Relaxed structures from a DFT study of CH4 adsorbed on Ir(111) precovered with 5.8 I per nm²

They can include metastable forms and reference structures, such as a clean host or a free molecule. Learned potentials proposed many of the starting structures, and made any amorphous part.

A slab (CH4I6Ir96), relaxed in rev-vdW-DF2 with the first 64 atoms held:
107
Lattice="10.9144 0 0 -5.4572 9.4522 0 0 0 30" pbc="T T F"
Ir 1.364 0.788 6
Ir 4.093 0.788 6
Ir 6.822 0.788 6
Ir 9.55 0.788 6
Ir 0 3.151 6
Ir 2.729 3.151 6
Ir 5.457 3.151 6
Ir 8.186 3.151 6
Ir -1.364 5.514 6
Ir 1.364 5.514 6
Ir 4.093 5.514 6
Ir 6.822 5.514 6
Ir -2.729 7.877 6
Ir 0 7.877 6
Ir 2.729 7.877 6
Ir 5.457 7.877 6
Ir 0 0 8.228
Ir 2.729 0 8.228
Ir 5.457 0 8.228
Ir 8.186 0 8.228
Ir -1.364 2.363 8.228
Ir 1.364 2.363 8.228
Ir 4.093 2.363 8.228
Ir 6.822 2.363 8.228
Ir -2.729 4.726 8.228
Ir 0 4.726 8.228
Ir 2.729 4.726 8.228
Ir 5.457 4.726 8.228
Ir -4.093 7.089 8.228
Ir -1.364 7.089 8.228
Ir 1.364 7.089 8.228
Ir 4.093 7.089 8.228
Ir 0 1.575 10.456
Ir 2.729 1.575 10.456
Ir 5.457 1.575 10.456
Ir 8.186 1.575 10.456
Ir -1.364 3.938 10.456
Ir 1.364 3.938 10.456
Ir 4.093 3.938 10.456
Ir 6.822 3.938 10.456
Ir -2.729 6.301 10.456
Ir 0 6.301 10.456
Ir 2.729 6.301 10.456
Ir 5.457 6.301 10.456
Ir -4.093 8.665 10.456
Ir -1.364 8.665 10.456
Ir 1.364 8.665 10.456
Ir 4.093 8.665 10.456
Ir 1.364 0.788 12.684
Ir 4.093 0.788 12.684
Ir 6.822 0.788 12.684
Ir 9.55 0.788 12.684
Ir 0 3.151 12.684
Ir 2.729 3.151 12.684
Ir 5.457 3.151 12.684
Ir 8.186 3.151 12.684
Ir -1.364 5.514 12.684
Ir 1.364 5.514 12.684
Ir 4.093 5.514 12.684
Ir 6.822 5.514 12.684
Ir -2.729 7.877 12.684
Ir 0 7.877 12.684
Ir 2.729 7.877 12.684
Ir 5.457 7.877 12.684
Ir 8.182 0.017 14.91
Ir -1.352 2.356 14.909
Ir 1.374 2.359 14.883
Ir 4.096 2.354 14.947
Ir 6.815 2.363 14.924
Ir -0.01 4.726 14.916
Ir 2.74 4.734 14.919
Ir 5.466 4.719 14.883
Ir 8.186 4.716 14.912
Ir -4.087 7.093 14.931
Ir -1.365 7.085 14.881
Ir 1.363 7.082 14.9
Ir 4.099 7.086 14.896
Ir -2.712 9.45 14.895
Ir 5.451 9.44 14.907
Ir 0.009 9.451 14.935
Ir 0.011 1.577 17.068
Ir 2.754 1.593 17.09
Ir 8.203 1.573 17.106
Ir -1.325 3.92 17.108
Ir 1.379 3.941 17.064
Ir 4.074 3.934 17.109
Ir 6.804 3.943 17.075
Ir -2.727 6.293 17.094
Ir 0.009 6.267 17.096
Ir 2.717 6.266 17.084
Ir 5.469 6.312 17.089
Ir -4.088 8.63 17.084
Ir -1.348 8.651 17.078
Ir 1.356 8.681 17.077
Ir 4.117 8.668 17.08
Ir 5.457 1.558 17.205
I 1.397 0.74 19.323
I 2.742 7.88 19.32
I 5.373 4.87 19.351
I -1.388 6.971 19.368
I 8.854 2.81 19.468
I 5.351 1.293 19.88
H 1.44 4.397 19.985
C 1.637 4.232 21.055
H 2.522 3.591 21.163
H 0.768 3.746 21.517
H 1.819 5.197 21.545

A slab (CH4I6Ir96), relaxed in rev-vdW-DF2 with the first 64 atoms held:
107
Lattice="10.9144 0 0 -5.4572 9.4522 0 0 0 30" pbc="T T F"
Ir 1.364 0.788 6
Ir 4.093 0.788 6
Ir 6.822 0.788 6
Ir 9.55 0.788 6
Ir 0 3.151 6
Ir 2.729 3.151 6
Ir 5.457 3.151 6
Ir 8.186 3.151 6
Ir -1.364 5.514 6
Ir 1.364 5.514 6
Ir 4.093 5.514 6
Ir 6.822 5.514 6
Ir -2.729 7.877 6
Ir 0 7.877 6
Ir 2.729 7.877 6
Ir 5.457 7.877 6
Ir 0 0 8.228
Ir 2.729 0 8.228
Ir 5.457 0 8.228
Ir 8.186 0 8.228
Ir -1.364 2.363 8.228
Ir 1.364 2.363 8.228
Ir 4.093 2.363 8.228
Ir 6.822 2.363 8.228
Ir -2.729 4.726 8.228
Ir 0 4.726 8.228
Ir 2.729 4.726 8.228
Ir 5.457 4.726 8.228
Ir -4.093 7.089 8.228
Ir -1.364 7.089 8.228
Ir 1.364 7.089 8.228
Ir 4.093 7.089 8.228
Ir 0 1.575 10.456
Ir 2.729 1.575 10.456
Ir 5.457 1.575 10.456
Ir 8.186 1.575 10.456
Ir -1.364 3.938 10.456
Ir 1.364 3.938 10.456
Ir 4.093 3.938 10.456
Ir 6.822 3.938 10.456
Ir -2.729 6.301 10.456
Ir 0 6.301 10.456
Ir 2.729 6.301 10.456
Ir 5.457 6.301 10.456
Ir -4.093 8.665 10.456
Ir -1.364 8.665 10.456
Ir 1.364 8.665 10.456
Ir 4.093 8.665 10.456
Ir 1.364 0.788 12.684
Ir 4.093 0.788 12.684
Ir 6.822 0.788 12.684
Ir 9.55 0.788 12.684
Ir 0 3.151 12.684
Ir 2.729 3.151 12.684
Ir 5.457 3.151 12.684
Ir 8.186 3.151 12.684
Ir -1.364 5.514 12.684
Ir 1.364 5.514 12.684
Ir 4.093 5.514 12.684
Ir 6.822 5.514 12.684
Ir -2.729 7.877 12.684
Ir 0 7.877 12.684
Ir 2.729 7.877 12.684
Ir 5.457 7.877 12.684
Ir 8.182 0.017 14.91
Ir -1.352 2.356 14.909
Ir 1.374 2.359 14.883
Ir 4.096 2.354 14.947
Ir 6.815 2.363 14.924
Ir -0.01 4.726 14.916
Ir 2.74 4.734 14.919
Ir 5.466 4.719 14.883
Ir 8.186 4.716 14.912
Ir -4.087 7.093 14.931
Ir -1.365 7.085 14.881
Ir 1.363 7.082 14.9
Ir 4.099 7.086 14.896
Ir -2.712 9.45 14.895
Ir 5.451 9.44 14.907
Ir 0.009 9.451 14.935
Ir 0.011 1.577 17.068
Ir 2.754 1.593 17.09
Ir 8.203 1.573 17.106
Ir -1.325 3.92 17.108
Ir 1.379 3.941 17.064
Ir 4.074 3.934 17.109
Ir 6.804 3.943 17.075
Ir -2.727 6.293 17.094
Ir 0.009 6.267 17.096
Ir 2.717 6.266 17.084
Ir 5.469 6.312 17.089
Ir -4.088 8.631 17.084
Ir -1.348 8.651 17.078
Ir 1.356 8.682 17.077
Ir 4.117 8.668 17.081
Ir 5.457 1.558 17.206
I 1.397 0.741 19.323
I 2.741 7.88 19.32
I 5.372 4.87 19.352
I -1.389 6.971 19.368
I 8.853 2.81 19.468
I 5.35 1.293 19.88
H 1.422 4.401 19.986
C 1.622 4.239 21.056
H 2.513 3.606 21.164
H 0.759 3.745 21.519
H 1.797 5.206 21.545

A slab (CH4I6Ir96), relaxed in rev-vdW-DF2 with the first 64 atoms held:
107
Lattice="10.9144 0 0 -5.4572 9.4522 0 0 0 30" pbc="T T F"
Ir 1.364 0.788 6
Ir 4.093 0.788 6
Ir 6.822 0.788 6
Ir 9.55 0.788 6
Ir 0 3.151 6
Ir 2.729 3.151 6
Ir 5.457 3.151 6
Ir 8.186 3.151 6
Ir -1.364 5.514 6
Ir 1.364 5.514 6
Ir 4.093 5.514 6
Ir 6.822 5.514 6
Ir -2.729 7.877 6
Ir 0 7.877 6
Ir 2.729 7.877 6
Ir 5.457 7.877 6
Ir 0 0 8.228
Ir 2.729 0 8.228
Ir 5.457 0 8.228
Ir 8.186 0 8.228
Ir -1.364 2.363 8.228
Ir 1.364 2.363 8.228
Ir 4.093 2.363 8.228
Ir 6.822 2.363 8.228
Ir -2.729 4.726 8.228
Ir 0 4.726 8.228
Ir 2.729 4.726 8.228
Ir 5.457 4.726 8.228
Ir -4.093 7.089 8.228
Ir -1.364 7.089 8.228
Ir 1.364 7.089 8.228
Ir 4.093 7.089 8.228
Ir 0 1.575 10.456
Ir 2.729 1.575 10.456
Ir 5.457 1.575 10.456
Ir 8.186 1.575 10.456
Ir -1.364 3.938 10.456
Ir 1.364 3.938 10.456
Ir 4.093 3.938 10.456
Ir 6.822 3.938 10.456
Ir -2.729 6.301 10.456
Ir 0 6.301 10.456
Ir 2.729 6.301 10.456
Ir 5.457 6.301 10.456
Ir -4.093 8.665 10.456
Ir -1.364 8.665 10.456
Ir 1.364 8.665 10.456
Ir 4.093 8.665 10.456
Ir 1.364 0.788 12.684
Ir 4.093 0.788 12.684
Ir 6.822 0.788 12.684
Ir 9.55 0.788 12.684
Ir 0 3.151 12.684
Ir 2.729 3.151 12.684
Ir 5.457 3.151 12.684
Ir 8.186 3.151 12.684
Ir -1.364 5.514 12.684
Ir 1.364 5.514 12.684
Ir 4.093 5.514 12.684
Ir 6.822 5.514 12.684
Ir -2.729 7.877 12.684
Ir 0 7.877 12.684
Ir 2.729 7.877 12.684
Ir 5.457 7.877 12.684
Ir 5.458 0.003 14.943
Ir 8.184 0.001 14.881
Ir 4.088 2.348 14.913
Ir -1.356 2.36 14.925
Ir 1.37 2.368 14.907
Ir 6.827 2.358 14.914
Ir -2.728 4.724 14.88
Ir 0.001 4.725 14.895
Ir 2.748 4.718 14.909
Ir 5.469 4.716 14.896
Ir -4.071 7.107 14.92
Ir -1.346 7.088 14.939
Ir 1.366 7.095 14.899
Ir 4.089 7.088 14.915
Ir -5.454 9.447 14.895
Ir -2.711 9.441 14.915
Ir -0.013 1.592 17.077
Ir 2.742 1.573 17.074
Ir 5.454 1.574 17.108
Ir 8.202 1.572 17.087
Ir -1.345 3.924 17.091
Ir 1.379 3.91 17.078
Ir 4.119 3.941 17.108
Ir 6.844 3.955 17.078
Ir -2.731 6.307 17.096
Ir 0.007 6.306 17.074
Ir 2.788 6.296 17.087
Ir 5.466 6.305 17.059
Ir -4.093 8.62 17.102
Ir 4.109 8.634 17.091
Ir 1.376 8.666 17.088
Ir -1.339 8.643 17.2
I 1.212 0.778 19.318
I 1.435 5.444 19.324
I 8.195 0.034 19.355
I -2.64 4.714 19.351
I 4.751 2.788 19.481
I -1.17 8.429 19.877
H 5.089 6.574 19.99
C 5.352 6.69 21.052
H 6.35 7.141 21.129
H 5.353 5.707 21.54
H 4.615 7.34 21.541

A slab (CH4I6Ir96), relaxed in rev-vdW-DF2 with the first 64 atoms held:
107
Lattice="10.9144 0 0 -5.4572 9.4522 0 0 0 30" pbc="T T F"
Ir 1.364 0.788 6
Ir 4.093 0.788 6
Ir 6.822 0.788 6
Ir 9.55 0.788 6
Ir 0 3.151 6
Ir 2.729 3.151 6
Ir 5.457 3.151 6
Ir 8.186 3.151 6
Ir -1.364 5.514 6
Ir 1.364 5.514 6
Ir 4.093 5.514 6
Ir 6.822 5.514 6
Ir -2.729 7.877 6
Ir 0 7.877 6
Ir 2.729 7.877 6
Ir 5.457 7.877 6
Ir 0 0 8.228
Ir 2.729 0 8.228
Ir 5.457 0 8.228
Ir 8.186 0 8.228
Ir -1.364 2.363 8.228
Ir 1.364 2.363 8.228
Ir 4.093 2.363 8.228
Ir 6.822 2.363 8.228
Ir -2.729 4.726 8.228
Ir 0 4.726 8.228
Ir 2.729 4.726 8.228
Ir 5.457 4.726 8.228
Ir -4.093 7.089 8.228
Ir -1.364 7.089 8.228
Ir 1.364 7.089 8.228
Ir 4.093 7.089 8.228
Ir 0 1.575 10.456
Ir 2.729 1.575 10.456
Ir 5.457 1.575 10.456
Ir 8.186 1.575 10.456
Ir -1.364 3.938 10.456
Ir 1.364 3.938 10.456
Ir 4.093 3.938 10.456
Ir 6.822 3.938 10.456
Ir -2.729 6.301 10.456
Ir 0 6.301 10.456
Ir 2.729 6.301 10.456
Ir 5.457 6.301 10.456
Ir -4.093 8.665 10.456
Ir -1.364 8.665 10.456
Ir 1.364 8.665 10.456
Ir 4.093 8.665 10.456
Ir 1.364 0.788 12.684
Ir 4.093 0.788 12.684
Ir 6.822 0.788 12.684
Ir 9.55 0.788 12.684
Ir 0 3.151 12.684
Ir 2.729 3.151 12.684
Ir 5.457 3.151 12.684
Ir 8.186 3.151 12.684
Ir -1.364 5.514 12.684
Ir 1.364 5.514 12.684
Ir 4.093 5.514 12.684
Ir 6.822 5.514 12.684
Ir -2.729 7.877 12.684
Ir 0 7.877 12.684
Ir 2.729 7.877 12.684
Ir 5.457 7.877 12.684
Ir 8.183 0.016 14.91
Ir -1.352 2.356 14.908
Ir 1.375 2.36 14.883
Ir 4.097 2.354 14.947
Ir 6.816 2.362 14.924
Ir -0.009 4.726 14.916
Ir 2.74 4.734 14.919
Ir 5.466 4.719 14.884
Ir 8.186 4.717 14.912
Ir -4.088 7.093 14.932
Ir -1.365 7.085 14.881
Ir 1.363 7.082 14.9
Ir 4.099 7.086 14.896
Ir -2.712 9.45 14.896
Ir 5.451 9.44 14.907
Ir 0.009 9.451 14.935
Ir 0.011 1.577 17.067
Ir 2.754 1.592 17.089
Ir 8.204 1.573 17.105
Ir -1.325 3.92 17.107
Ir 1.379 3.941 17.065
Ir 4.074 3.934 17.11
Ir 6.805 3.943 17.075
Ir -2.728 6.293 17.095
Ir 0.009 6.266 17.096
Ir 2.716 6.266 17.084
Ir 5.469 6.312 17.09
Ir -4.089 8.631 17.084
Ir -1.349 8.652 17.078
Ir 1.356 8.681 17.077
Ir 4.118 8.668 17.081
Ir 5.458 1.558 17.207
I 1.4 0.764 19.325
I 5.352 4.866 19.348
I 2.738 7.879 19.322
I -1.391 6.985 19.366
I 8.85 2.815 19.466
I 5.36 1.295 19.883
H -3.03 5.334 21.959
H 6.897 3.921 22.439
C 7.244 4.916 22.745
H 6.38 5.574 22.902
H 7.815 4.836 23.678

A slab (CH4I6Ir96), relaxed in rev-vdW-DF2 with the first 64 atoms held:
107
Lattice="10.9144 0 0 -5.4572 9.4522 0 0 0 30" pbc="T T F"
Ir 1.364 0.788 6
Ir 4.093 0.788 6
Ir 6.822 0.788 6
Ir 9.55 0.788 6
Ir 0 3.151 6
Ir 2.729 3.151 6
Ir 5.457 3.151 6
Ir 8.186 3.151 6
Ir -1.364 5.514 6
Ir 1.364 5.514 6
Ir 4.093 5.514 6
Ir 6.822 5.514 6
Ir -2.729 7.877 6
Ir 0 7.877 6
Ir 2.729 7.877 6
Ir 5.457 7.877 6
Ir 0 0 8.228
Ir 2.729 0 8.228
Ir 5.457 0 8.228
Ir 8.186 0 8.228
Ir -1.364 2.363 8.228
Ir 1.364 2.363 8.228
Ir 4.093 2.363 8.228
Ir 6.822 2.363 8.228
Ir -2.729 4.726 8.228
Ir 0 4.726 8.228
Ir 2.729 4.726 8.228
Ir 5.457 4.726 8.228
Ir -4.093 7.089 8.228
Ir -1.364 7.089 8.228
Ir 1.364 7.089 8.228
Ir 4.093 7.089 8.228
Ir 0 1.575 10.456
Ir 2.729 1.575 10.456
Ir 5.457 1.575 10.456
Ir 8.186 1.575 10.456
Ir -1.364 3.938 10.456
Ir 1.364 3.938 10.456
Ir 4.093 3.938 10.456
Ir 6.822 3.938 10.456
Ir -2.729 6.301 10.456
Ir 0 6.301 10.456
Ir 2.729 6.301 10.456
Ir 5.457 6.301 10.456
Ir -4.093 8.665 10.456
Ir -1.364 8.665 10.456
Ir 1.364 8.665 10.456
Ir 4.093 8.665 10.456
Ir 1.364 0.788 12.684
Ir 4.093 0.788 12.684
Ir 6.822 0.788 12.684
Ir 9.55 0.788 12.684
Ir 0 3.151 12.684
Ir 2.729 3.151 12.684
Ir 5.457 3.151 12.684
Ir 8.186 3.151 12.684
Ir -1.364 5.514 12.684
Ir 1.364 5.514 12.684
Ir 4.093 5.514 12.684
Ir 6.822 5.514 12.684
Ir -2.729 7.877 12.684
Ir 0 7.877 12.684
Ir 2.729 7.877 12.684
Ir 5.457 7.877 12.684
Ir 8.182 0.017 14.91
Ir -1.352 2.356 14.909
Ir 1.374 2.359 14.883
Ir 4.096 2.354 14.947
Ir 6.815 2.363 14.925
Ir -0.01 4.726 14.916
Ir 2.74 4.734 14.919
Ir 5.466 4.719 14.883
Ir 8.186 4.716 14.912
Ir -4.087 7.093 14.931
Ir -1.365 7.085 14.881
Ir 1.363 7.082 14.9
Ir 4.099 7.086 14.896
Ir -2.712 9.45 14.895
Ir 5.451 9.44 14.907
Ir 0.009 9.451 14.935
Ir 0.011 1.577 17.068
Ir 2.754 1.593 17.09
Ir 8.203 1.573 17.106
Ir -1.325 3.92 17.108
Ir 1.379 3.941 17.064
Ir 4.074 3.934 17.109
Ir 6.804 3.943 17.075
Ir -2.727 6.293 17.094
Ir 0.009 6.267 17.096
Ir 2.717 6.267 17.084
Ir 5.469 6.312 17.089
Ir -4.088 8.631 17.084
Ir -1.348 8.651 17.078
Ir 1.356 8.682 17.077
Ir 4.117 8.668 17.08
Ir 5.457 1.558 17.205
I 1.397 0.741 19.323
I 2.742 7.88 19.32
I 5.372 4.87 19.352
I -1.388 6.971 19.368
I 8.853 2.81 19.468
I 5.351 1.293 19.88
H 1.431 4.401 19.99
C 1.633 4.235 21.058
H 2.51 3.582 21.162
H 0.761 3.761 21.527
H 1.833 5.198 21.546
